Ti3AuP (Pm-3m)

This crystal was modelled from Ti3AuN (Pm-3m; itself a constructed crystal) by replacing N by P.

VASP relaxed the cell in r2SCAN, with PBE PAW potentials (P, Ti_sv, Au), a 520 eV cutoff, Gaussian smearing of 0.1 eV. That geometry also served for the hybrid HSE06 (VASP). A copy was also relaxed with the machine-learned potential MACE-MPA-0 and optPBE-vdW (VASP).

Computing times, on virtual CPUs of a shared Intel Xeon server
Method | k-points | One run
r2SCAN (VASP) | 9×9×9 | not given
r2SCAN (GPAW) | 9×9×9 | 66 s on 6 CPUs
optPBE-vdW (VASP) | 9×9×9 | not given
r2SCAN+SOC (VASP) | 9×9×9 | not given
r2SCAN+rVV10 (VASP) | 9×9×9 | not given
HSE06 (VASP) | 8×8×8 | not given
MACE-MPA-0 | n/a | under 1 s on 1 CPU
PBEsol+DMFT (w2dynamics) | 14×14×14 | not given
One run is the wall time to compute the 5-atom cell from scratch, at fixed geometry with those k-points, plus any analysis of its bands, orbitals and charges, which differs between methods. HSE06 (VASP) takes its exact exchange from every second k-point along each axis. DMFT's k-points and times are for primitive cells, which can have fewer atoms, and one run covers its bands and all the iterations of its loop.

A machine-learned potential finds that this structure, once disturbed, distorts and gains at least 186 meV per atom. The formation energy's elemental references include orthorhombic P. HSE06 tends to make a metal's bands too wide and its moments too large, so a GGA is often nearer to measurement. optPBE-vdW is a nonlocal van der Waals functional whose exchange was fitted to molecular dimers. The density of states is a broadened average over interpolated bands, and can be 20% or more from the value at the Fermi level itself.

The crystal is cubic (Pm-3m). Its primitive cell in fractional coordinates:
a, b, c = 4.486, 4.486, 4.486 Å; α, β, γ = 90°, 90°, 90°
P 0.5 0.5 0.5
Ti 0 0.5 0.5
Ti 0.5 0 0.5
Ti 0.5 0.5 0
Au 0 0 0

Property | r2SCAN | HSE06 | MACE-MPA-0 | optPBE-vdW
Formation energy (eV/atom) | −0.371 | n/a | −0.347 | −0.315
Volume per atom (Å³) | 18.05 | n/a | 18.05 | 18.51
Bulk modulus (GPa) | 122 | n/a | 110 | 109
Density of states at E_F (states/eV per atom) | 0.83 | 0.50 | n/a | 0.95
Shear modulus (GPa) | 55 | n/a | 48 | 46
Debye temperature from elasticity (K) | 359 | n/a | 337 | 330
Highest phonon at Γ (cm⁻¹) | n/a | n/a | 487 | 608

It has no band gap in r2SCAN, and the states at the Fermi level are mainly Ti d. It has none in HSE06 either. Dynamical mean-field theory (PBEsol+DMFT in w2dynamics; U = 4.6 eV and J = 0.57 eV on Ti d; a static U of 2 eV on P p) describes the paramagnet at 600 K. Such results depend on U and J, and some true Mott insulators stay metals. The paramagnet is a Fermi liquid. It has a mass enhancement of 1.4 and no large unscreened d moment.

At 0 K, optPBE-vdW finds it unstable, with imaginary vibration at the zone centre (down to 63i cm⁻¹).